Relaxed structures: P63/mmc Ta4AlC3(0001) on F-43m GaP(100)

10 cells of Ta4AlC3(0001) on 6 of GaP(100), with [1-100] along [001]; the film is strained by +4.6% and +0.6% in the plane and −2.1% along its normal. The learned potential PET-MAD placed the film on the substrate, for up to three pairs of terminations. DFT then relaxed up to 6 Å on each side of the interface, with the rest of the substrate held and the rest of the film rigid, and the same atoms of each slab alone.

The interface (10 Al, 30 C, 42 Ga, 42 P and 40 Ta atoms), relaxed in r2SCAN+rVV10:
164
Lattice="3.8427 3.8427 0 -11.5282 11.5282 0 0 0 43.2" pbc="T T F"
P -1.919 3.831 6.553
P -5.761 7.674 6.553
P -9.604 11.517 6.553
Ga -3.376 3.841 8.246
Ga -7.219 7.684 8.246
Ga -11.062 11.527 8.246
Ga -0.467 3.842 8.251
Ga -4.31 7.685 8.251
Ga -8.153 11.527 8.251
P 0.002 1.92 9.528
P -3.841 5.763 9.528
P 0 5.765 9.528
P -7.683 9.605 9.528
P -3.843 9.608 9.528
P -7.686 13.45 9.528
Ga 1.923 1.947 10.908
Ga 1.922 5.737 10.907
Ga -1.92 5.79 10.908
Ga -5.763 9.632 10.908
Ga -1.92 9.58 10.907
Ga -5.763 13.422 10.907
P -1.922 3.842 12.251
P 1.921 3.842 12.277
P -5.765 7.684 12.251
P -1.922 7.685 12.277
P -9.608 11.527 12.251
P -5.765 11.527 12.277
Ga 0 0 13.617
Ga -3.843 3.843 13.617
Ga 0 3.843 13.617
Ga -7.685 7.685 13.617
Ga -3.843 7.685 13.617
Ga -7.685 11.528 13.617
P 0 1.921 14.975
P -3.843 5.764 14.975
P 0 5.764 14.975
P -7.685 9.607 14.975
P -3.843 9.607 14.975
P -7.685 13.45 14.975
Ga -1.921 1.921 16.334
Ga 1.921 1.921 16.334
Ga -5.764 5.764 16.334
Ga -1.921 5.764 16.334
Ga -9.607 9.607 16.334
Ga -5.764 9.607 16.334
P -1.921 3.843 17.693
P 1.921 3.843 17.693
P -5.764 7.685 17.693
P -1.921 7.685 17.693
P -9.607 11.528 17.693
P -5.764 11.528 17.693
Ga 0 0 19.051
Ga -3.843 3.843 19.051
Ga 0 3.843 19.051
Ga -7.685 7.685 19.051
Ga -3.843 7.685 19.051
Ga -7.685 11.528 19.051
P -3.9 5.762 20.349
P 0.084 1.924 20.367
P -0.005 5.764 20.414
P -7.679 9.618 20.417
P -3.858 9.599 20.437
P -7.672 13.451 20.455
Ga -1.823 1.942 21.664
Ga -2.023 5.769 21.692
Ga 1.924 1.928 21.842
Ga -5.79 9.591 21.821
Ga -1.908 9.576 21.782
Ga -9.565 9.668 21.816
P -1.955 3.842 23
P 1.977 3.937 23.087
P -1.99 7.627 23.106
P -5.755 11.572 23.137
P -5.763 7.615 23.18
P -9.645 11.555 23.297
Ga -0.039 4.446 24.23
Ga -0.005 7.101 24.325
Ga -3.851 7.774 24.648
Ga -3.881 11.274 24.596
Ga -7.652 11.793 24.599
Ga 3.699 3.822 24.743
P 0.282 2.432 25.395
P -4.031 5.421 25.387
P -6.781 9.575 25.397
Ta -0.293 4.359 27.134
Ta -2.691 6.672 27.136
Ta -4.944 9.062 27.094
Ta -1.046 1.319 27.18
Ta 2.006 2.102 27.155
Ta -3.453 3.644 27.156
Ta -5.717 5.896 27.17
Ta -7.959 8.268 27.201
Ta -10.356 10.516 27.155
Ta -7.249 11.266 27.215
C 0.707 0.784 28.305
C -1.61 3.114 28.288
C 1.44 3.85 28.311
C -0.858 6.169 28.28
C -6.204 7.724 28.293
C -3.145 8.461 28.313
C -8.541 10.03 28.346
C -5.462 10.786 28.324
C -7.722 13.111 28.339
C -3.93 5.407 28.367
Ta 0.172 2.568 29.581
Ta 3.24 3.357 29.585
Ta -2.107 4.895 29.559
Ta 0.94 5.647 29.55
Ta -4.46 7.211 29.558
Ta -1.363 7.925 29.58
Ta -6.731 9.483 29.602
Ta -3.679 10.265 29.568
Ta -9.055 11.817 29.566
Ta -5.951 12.577 29.58
C -1.116 1.298 30.902
C 1.966 2.067 30.9
C -3.415 3.6 30.889
C -0.338 4.37 30.89
C -5.721 5.902 30.894
C -2.651 6.669 30.893
C -8.021 8.208 30.912
C -4.944 8.982 30.898
C -10.335 10.522 30.898
C -7.254 11.283 30.9
Ta 0.68 0.776 32.2
Ta -1.626 3.082 32.2
Ta 1.449 3.85 32.2
Ta -3.931 5.387 32.2
Ta -0.857 6.156 32.2
Ta -6.237 7.693 32.2
Ta -3.163 8.461 32.2
Ta -8.543 9.998 32.2
Ta -5.468 10.767 32.2
Ta -7.774 13.073 32.2
C 0.163 2.566 33.469
C 3.237 3.334 33.469
C -2.143 4.871 33.469
C 0.931 5.64 33.469
C -4.449 7.177 33.469
C -1.375 7.945 33.469
C -6.754 9.482 33.469
C -3.68 10.251 33.469
C -9.06 11.788 33.469
C -5.986 12.557 33.469
Ta -1.126 1.28 34.625
Ta 1.949 2.048 34.625
Ta -3.431 3.585 34.625
Ta -0.357 4.354 34.625
Ta -5.737 5.891 34.625
Ta -2.663 6.659 34.625
Ta -8.043 8.196 34.625
Ta -4.968 8.965 34.625
Ta -10.348 10.502 34.625
Ta -7.274 11.271 34.625
Al 0.662 0.755 36.779
Al -1.643 3.061 36.779
Al 1.431 3.829 36.779
Al -3.949 5.366 36.779
Al -0.875 6.135 36.779
Al -6.255 7.672 36.779
Al -3.18 8.441 36.779
Al -8.56 9.978 36.779
Al -5.486 10.746 36.779
Al -7.792 13.052 36.779

The strained slab of P63/mmc Ta4AlC3(0001) alone (10 Al, 30 C and 40 Ta atoms), relaxed in r2SCAN+rVV10:
80
Lattice="3.8427 3.8427 0 -11.5282 11.5282 0 0 0 23.04" pbc="T T F"
Ta -1.047 1.387 6.713
Ta 2.027 2.156 6.713
Ta -3.353 3.693 6.713
Ta -0.279 4.462 6.713
Ta -5.659 5.999 6.713
Ta -2.584 6.767 6.713
Ta -7.964 8.304 6.713
Ta -4.89 9.073 6.713
Ta -10.27 10.61 6.713
Ta -7.196 11.378 6.713
C 0.737 0.865 7.834
C -1.569 3.171 7.834
C 1.505 3.939 7.834
C -3.875 5.477 7.834
C -0.8 6.245 7.834
C -6.18 7.782 7.834
C -3.106 8.551 7.834
C -8.486 10.088 7.834
C -5.412 10.856 7.834
C -7.717 13.162 7.834
Ta 0.217 2.651 9.118
Ta 3.292 3.42 9.118
Ta -2.088 4.957 9.118
Ta 0.986 5.726 9.118
Ta -4.394 7.263 9.118
Ta -1.32 8.031 9.118
Ta -6.7 9.569 9.118
Ta -3.625 10.337 9.118
Ta -9.005 11.874 9.118
Ta -5.931 12.643 9.118
C -1.071 1.363 10.439
C 2.003 2.132 10.439
C -3.377 3.668 10.439
C -0.303 4.437 10.439
C -5.682 5.974 10.439
C -2.608 6.743 10.439
C -7.988 8.28 10.439
C -4.914 9.048 10.439
C -10.294 10.585 10.439
C -7.22 11.354 10.439
Ta 0.713 0.841 11.728
Ta -1.593 3.146 11.728
Ta 1.482 3.915 11.728
Ta -3.898 5.452 11.728
Ta -0.824 6.221 11.728
Ta -6.204 7.758 11.728
Ta -3.13 8.526 11.728
Ta -8.509 10.063 11.728
Ta -5.435 10.832 11.728
Ta -7.741 13.137 11.728
C 0.196 2.631 12.998
C 3.27 3.399 12.998
C -2.11 4.936 12.998
C 0.964 5.705 12.998
C -4.416 7.242 12.998
C -1.341 8.01 12.998
C -6.721 9.547 12.998
C -3.647 10.316 12.998
C -9.027 11.853 12.998
C -5.953 12.621 12.998
Ta -1.093 1.344 14.153
Ta 1.982 2.113 14.153
Ta -3.398 3.65 14.153
Ta -0.324 4.419 14.153
Ta -5.704 5.956 14.153
Ta -2.63 6.724 14.153
Ta -8.009 8.261 14.153
Ta -4.935 9.03 14.153
Ta -10.315 10.567 14.153
Ta -7.241 11.335 14.153
Al 0.696 0.82 16.307
Al -1.61 3.126 16.307
Al 1.464 3.894 16.307
Al -3.916 5.431 16.307
Al -0.842 6.2 16.307
Al -6.221 7.737 16.307
Al -3.147 8.505 16.307
Al -8.527 10.043 16.307
Al -5.453 10.811 16.307
Al -7.758 13.117 16.307

The interface (10 Al, 30 C, 42 Ga, 42 P and 40 Ta atoms), relaxed in r2SCAN+rVV10:
164
Lattice="3.8427 3.8427 0 -11.5282 11.5282 0 0 0 43.2" pbc="T T F"
Ga 1.922 1.923 7.324
Ga -1.921 5.766 7.324
Ga -5.764 9.608 7.324
P -1.916 3.591 7.454
P 1.925 4.096 7.454
P -5.759 7.434 7.454
P -1.918 7.939 7.454
P -9.601 11.277 7.454
P -5.761 11.782 7.454
Ga -3.838 3.842 8.901
Ga 0.003 3.841 8.902
Ga -7.681 7.685 8.901
Ga -3.84 7.684 8.902
Ga -11.523 11.527 8.901
Ga -7.683 11.527 8.902
P 0.007 1.92 10.286
P -3.836 5.762 10.286
P -0.002 5.763 10.285
P -7.679 9.605 10.286
P -3.845 9.605 10.285
P -7.687 13.448 10.285
Ga -1.92 1.922 11.633
Ga -5.763 5.765 11.633
Ga -1.917 5.763 11.641
Ga -9.605 9.607 11.633
Ga -5.759 9.606 11.641
Ga -9.602 13.449 11.641
P -1.921 3.843 12.994
P 1.921 3.843 12.994
P -5.764 7.685 12.994
P -1.921 7.685 12.994
P -9.607 11.528 12.994
P -5.764 11.528 12.994
Ga 0 0 14.353
Ga -3.843 3.843 14.353
Ga 0 3.843 14.353
Ga -7.685 7.685 14.353
Ga -3.843 7.685 14.353
Ga -7.685 11.528 14.353
P 0 1.921 15.711
P -3.843 5.764 15.711
P 0 5.764 15.711
P -7.685 9.607 15.711
P -3.843 9.607 15.711
P -7.685 13.45 15.711
Ga -1.921 1.921 17.07
Ga 1.921 1.921 17.07
Ga -5.764 5.764 17.07
Ga -1.921 5.764 17.07
Ga -9.607 9.607 17.07
Ga -5.764 9.607 17.07
P -1.921 3.843 18.428
P 1.921 3.843 18.428
P -5.764 7.685 18.428
P -1.921 7.685 18.428
P -9.607 11.528 18.428
P -5.764 11.528 18.428
Ga 0.018 0.071 19.779
Ga -3.845 3.853 19.78
Ga 0.012 3.871 19.793
Ga -3.847 7.665 19.791
Ga -7.703 11.503 19.776
Ga -3.849 11.483 19.804
P -7.619 13.475 21.038
P 0.048 1.99 21.191
P -3.814 5.747 21.172
P -0.02 5.802 21.161
P -3.891 9.543 21.19
P -7.773 9.566 21.16
Ga 2.06 2.06 22.433
Ga -1.931 2.067 22.51
Ga -5.878 9.463 22.52
Ga -1.911 9.501 22.509
Ga -1.913 5.756 22.63
Ga -5.84 13.147 22.563
P 2.214 3.999 23.778
P -6.139 7.554 23.832
P -1.663 7.681 24.094
P -6.151 11.158 24.119
P -2.26 3.858 24.172
Ga -8.461 12.309 24.235
Ga 0.06 4.367 24.41
Ga -3.949 7.29 24.405
P -9.967 10.517 24.588
Ta -8.056 10.144 26.339
Ta -1.158 3.189 26.45
Ta 1.929 3.931 26.382
Ta -3.393 5.419 26.399
Ta -0.347 6.317 26.361
Ta -5.717 7.729 26.381
Ta -2.637 8.484 26.416
Ta -4.974 10.844 26.358
Ta -10.303 12.355 26.404
Ta -7.223 13.231 26.458
C -1.605 4.975 27.539
C -6.215 9.558 27.492
C -3.166 10.31 27.508
C -5.441 12.622 27.534
C 0.672 2.656 27.556
C 1.422 5.692 27.55
C -3.929 7.238 27.596
C -0.864 8.046 27.575
C -8.559 11.849 27.572
C -7.796 14.972 27.566
Ta -0.609 1.358 28.805
Ta -2.925 3.654 28.822
Ta 0.149 4.445 28.812
Ta -5.237 5.971 28.813
Ta -2.131 6.713 28.812
Ta -7.508 8.278 28.777
Ta -4.44 9.06 28.81
Ta -9.84 10.574 28.842
Ta -6.751 11.324 28.793
Ta -9.067 13.662 28.809
C -1.132 3.148 30.14
C 1.947 3.915 30.135
C -3.432 5.447 30.134
C -0.361 6.224 30.142
C -5.74 7.759 30.129
C -2.665 8.524 30.135
C -8.042 10.061 30.123
C -4.968 10.834 30.121
C -10.351 12.365 30.13
C -7.278 13.128 30.138
Ta 0.657 2.627 31.431
Ta -1.648 4.933 31.431
Ta 1.426 5.701 31.431
Ta -3.954 7.238 31.431
Ta -0.88 8.007 31.431
Ta -6.26 9.544 31.431
Ta -3.185 10.312 31.431
Ta -8.565 11.85 31.431
Ta -5.491 12.618 31.431
Ta -7.797 14.924 31.431
C -0.629 1.343 32.701
C -2.934 3.648 32.701
C 0.14 4.417 32.701
C -5.24 5.954 32.701
C -2.166 6.722 32.701
C -7.546 8.259 32.701
C -4.471 9.028 32.701
C -9.851 10.565 32.701
C -6.777 11.334 32.701
C -9.083 13.639 32.701
Ta -1.148 3.131 33.856
Ta 1.926 3.899 33.856
Ta -3.454 5.436 33.856
Ta -0.38 6.205 33.856
Ta -5.76 7.742 33.856
Ta -2.685 8.51 33.856
Ta -8.065 10.047 33.856
Ta -4.991 10.816 33.856
Ta -10.371 12.353 33.856
Ta -7.297 13.122 33.856
Al 0.64 2.606 36.01
Al -1.666 4.912 36.01
Al 1.408 5.68 36.01
Al -3.972 7.218 36.01
Al -0.897 7.986 36.01
Al -6.277 9.523 36.01
Al -3.203 10.292 36.01
Al -8.583 11.829 36.01
Al -5.509 12.597 36.01
Al -7.814 14.903 36.01

The interface (10 Al, 30 C, 42 Ga, 42 P and 40 Ta atoms), relaxed in r2SCAN+rVV10:
164
Lattice="3.8427 3.8427 0 -11.5282 11.5282 0 0 0 43.2" pbc="T T F"
P -1.919 3.831 6.683
P -5.761 7.674 6.683
P -9.604 11.517 6.683
Ga -3.376 3.841 8.375
Ga -0.467 3.842 8.38
Ga -7.219 7.684 8.375
Ga -4.31 7.685 8.38
Ga -11.062 11.527 8.375
Ga -8.153 11.527 8.38
P 0.002 1.92 9.657
P -3.841 5.763 9.657
P 0 5.765 9.657
P -7.683 9.605 9.657
P -3.843 9.608 9.657
P -7.686 13.45 9.657
Ga 1.923 1.947 11.038
Ga 1.922 5.737 11.036
Ga -1.92 5.79 11.038
Ga -5.763 9.632 11.038
Ga -1.92 9.58 11.036
Ga -5.763 13.422 11.036
P -1.922 3.842 12.38
P 1.921 3.842 12.407
P -5.765 7.684 12.38
P -1.922 7.685 12.407
P -9.608 11.527 12.38
P -5.765 11.527 12.407
Ga 0 0 13.746
Ga -3.843 3.843 13.746
Ga 0 3.843 13.746
Ga -7.685 7.685 13.746
Ga -3.843 7.685 13.746
Ga -7.685 11.528 13.746
P 0 1.921 15.105
P -3.843 5.764 15.105
P 0 5.764 15.105
P -7.685 9.607 15.105
P -3.843 9.607 15.105
P -7.685 13.45 15.105
Ga -1.921 1.921 16.463
Ga 1.921 1.921 16.463
Ga -5.764 5.764 16.463
Ga -1.921 5.764 16.463
Ga -9.607 9.607 16.463
Ga -5.764 9.607 16.463
P -1.921 3.843 17.822
P 1.921 3.843 17.822
P -5.764 7.685 17.822
P -1.921 7.685 17.822
P -9.607 11.528 17.822
P -5.764 11.528 17.822
Ga 0 0 19.18
Ga -3.843 3.843 19.18
Ga 0 3.843 19.18
Ga -7.685 7.685 19.18
Ga -3.843 7.685 19.18
Ga -7.685 11.528 19.18
P -0.004 1.926 20.509
P -3.887 5.763 20.526
P -7.654 9.601 20.507
P 0.009 5.774 20.555
P -3.851 9.597 20.558
P -7.688 13.463 20.576
Ga -1.972 5.76 21.844
Ga -1.872 1.938 21.909
Ga 1.856 1.949 21.919
Ga -9.533 9.624 21.877
Ga -5.782 9.596 21.915
Ga -1.935 9.589 21.932
P -1.882 3.891 23.247
P -9.543 11.543 23.235
P -5.743 11.534 23.249
P 1.878 3.898 23.307
P -1.921 7.616 23.273
P -5.796 7.672 23.3
Ga -7.67 14.778 24.439
Ga 0.068 7.155 24.54
Ga -3.848 7.656 24.647
Ga -7.608 12.149 24.597
Ga -0.031 4.354 24.681
Ga -3.889 11.32 24.699
P -4.042 5.322 25.973
P -8.528 9.681 26.007
P 0.577 0.992 26.231
Al -0.003 3.096 26.945
Al -8.86 11.871 26.928
Al -1.987 4.869 27.019
Al 0.729 5.845 26.957
Al -4.548 7.571 27.035
Al -3.758 10.311 27.019
Al -6.302 12.23 27.014
Al 2.934 3.168 27.078
Al -1.808 7.778 27.054
Al -6.484 9.405 27.066
Ta 0.59 0.821 29.075
Ta -4.011 5.425 29.079
Ta -8.576 9.973 29.065
Ta -1.725 3.144 29.154
Ta 1.351 3.916 29.169
Ta -0.942 6.202 29.168
Ta -6.298 7.712 29.204
Ta -3.233 8.506 29.218
Ta -5.529 10.775 29.208
Ta -7.848 13.1 29.165
C -1.16 1.328 30.321
C 1.868 2.09 30.313
C -3.503 3.665 30.34
C -2.737 6.69 30.346
C -10.386 10.572 30.29
C -7.349 11.289 30.332
C -0.43 4.406 30.357
C -5.753 5.93 30.354
C -8.097 8.251 30.356
C -5.036 9.002 30.387
Ta 0.106 2.601 31.587
Ta 3.167 3.375 31.585
Ta -2.209 4.922 31.598
Ta 0.872 5.689 31.591
Ta -4.509 7.215 31.614
Ta -1.427 7.995 31.603
Ta -6.823 9.523 31.61
Ta -3.749 10.294 31.616
Ta -9.13 11.831 31.567
Ta -6.042 12.607 31.579
C 0.621 0.824 32.898
C -1.685 3.13 32.898
C 1.389 3.898 32.898
C -3.99 5.436 32.898
C -0.916 6.204 32.898
C -6.296 7.741 32.898
C -3.222 8.51 32.898
C -8.602 10.047 32.898
C -5.528 10.815 32.898
C -7.833 13.121 32.898
Ta -1.16 1.351 34.194
Ta 1.914 2.119 34.194
Ta -3.465 3.656 34.194
Ta -0.391 4.425 34.194
Ta -5.771 5.962 34.194
Ta -2.697 6.73 34.194
Ta -8.077 8.268 34.194
Ta -5.002 9.036 34.194
Ta -10.382 10.573 34.194
Ta -7.308 11.342 34.194
C 0.123 2.636 35.456
C 3.197 3.404 35.456
C -2.182 4.941 35.456
C 0.892 5.71 35.456
C -4.488 7.247 35.456
C -1.414 8.015 35.456
C -6.794 9.553 35.456
C -3.719 10.321 35.456
C -9.099 11.858 35.456
C -6.025 12.627 35.456
Ta 0.636 0.847 36.61
Ta -1.67 3.152 36.61
Ta 1.404 3.921 36.61
Ta -3.976 5.458 36.61
Ta -0.901 6.227 36.61
Ta -6.281 7.764 36.61
Ta -3.207 8.532 36.61
Ta -8.587 10.069 36.61
Ta -5.513 10.838 36.61
Ta -7.818 13.143 36.61

The strained slab of P63/mmc Ta4AlC3(0001) alone (10 Al, 30 C and 40 Ta atoms), relaxed in r2SCAN+rVV10:
80
Lattice="3.8427 3.8427 0 -11.5282 11.5282 0 0 0 23.04" pbc="T T F"
Al 0.07 2.638 6.667
Al 3.145 3.407 6.667
Al -2.235 4.944 6.667
Al 0.839 5.713 6.667
Al -4.541 7.25 6.667
Al -1.467 8.018 6.667
Al -6.847 9.555 6.667
Al -3.772 10.324 6.667
Al -9.152 11.861 6.667
Al -6.078 12.63 6.667
Ta 0.589 0.852 8.851
Ta -1.717 3.158 8.851
Ta 1.357 3.926 8.851
Ta -4.022 5.463 8.851
Ta -0.948 6.232 8.851
Ta -6.328 7.769 8.851
Ta -3.254 8.537 8.851
Ta -8.634 10.074 8.851
Ta -5.56 10.843 8.851
Ta -7.865 13.149 8.851
C -1.197 1.371 10.032
C 1.877 2.14 10.032
C -3.503 3.677 10.032
C -0.429 4.445 10.032
C -5.809 5.982 10.032
C -2.734 6.751 10.032
C -8.114 8.288 10.032
C -5.04 9.056 10.032
C -10.42 10.594 10.032
C -7.346 11.362 10.032
Ta 0.085 2.653 11.294
Ta 3.159 3.422 11.294
Ta -2.221 4.959 11.294
Ta 0.853 5.727 11.294
Ta -4.527 7.264 11.294
Ta -1.452 8.033 11.294
Ta -6.832 9.57 11.294
Ta -3.758 10.338 11.294
Ta -9.138 11.876 11.294
Ta -6.064 12.644 11.294
C 0.606 0.869 12.596
C -1.699 3.175 12.596
C 1.375 3.943 12.596
C -4.005 5.48 12.596
C -0.931 6.249 12.596
C -6.311 7.786 12.596
C -3.236 8.555 12.596
C -8.616 10.092 12.596
C -5.542 10.86 12.596
C -7.848 13.166 12.596
Ta -1.174 1.395 13.891
Ta 1.9 2.164 13.891
Ta -3.48 3.701 13.891
Ta -0.406 4.47 13.891
Ta -5.785 6.007 13.891
Ta -2.711 6.775 13.891
Ta -8.091 8.312 13.891
Ta -5.017 9.081 13.891
Ta -10.397 10.618 13.891
Ta -7.322 11.386 13.891
C 0.109 2.68 15.153
C 3.183 3.449 15.153
C -2.197 4.986 15.153
C 0.878 5.755 15.153
C -4.502 7.292 15.153
C -1.428 8.06 15.153
C -6.808 9.597 15.153
C -3.734 10.366 15.153
C -9.114 11.903 15.153
C -6.039 12.671 15.153
Ta 0.621 0.891 16.308
Ta -1.684 3.197 16.308
Ta 1.39 3.966 16.308
Ta -3.99 5.503 16.308
Ta -0.916 6.271 16.308
Ta -6.296 7.808 16.308
Ta -3.221 8.577 16.308
Ta -8.601 10.114 16.308
Ta -5.527 10.883 16.308
Ta -7.833 13.188 16.308
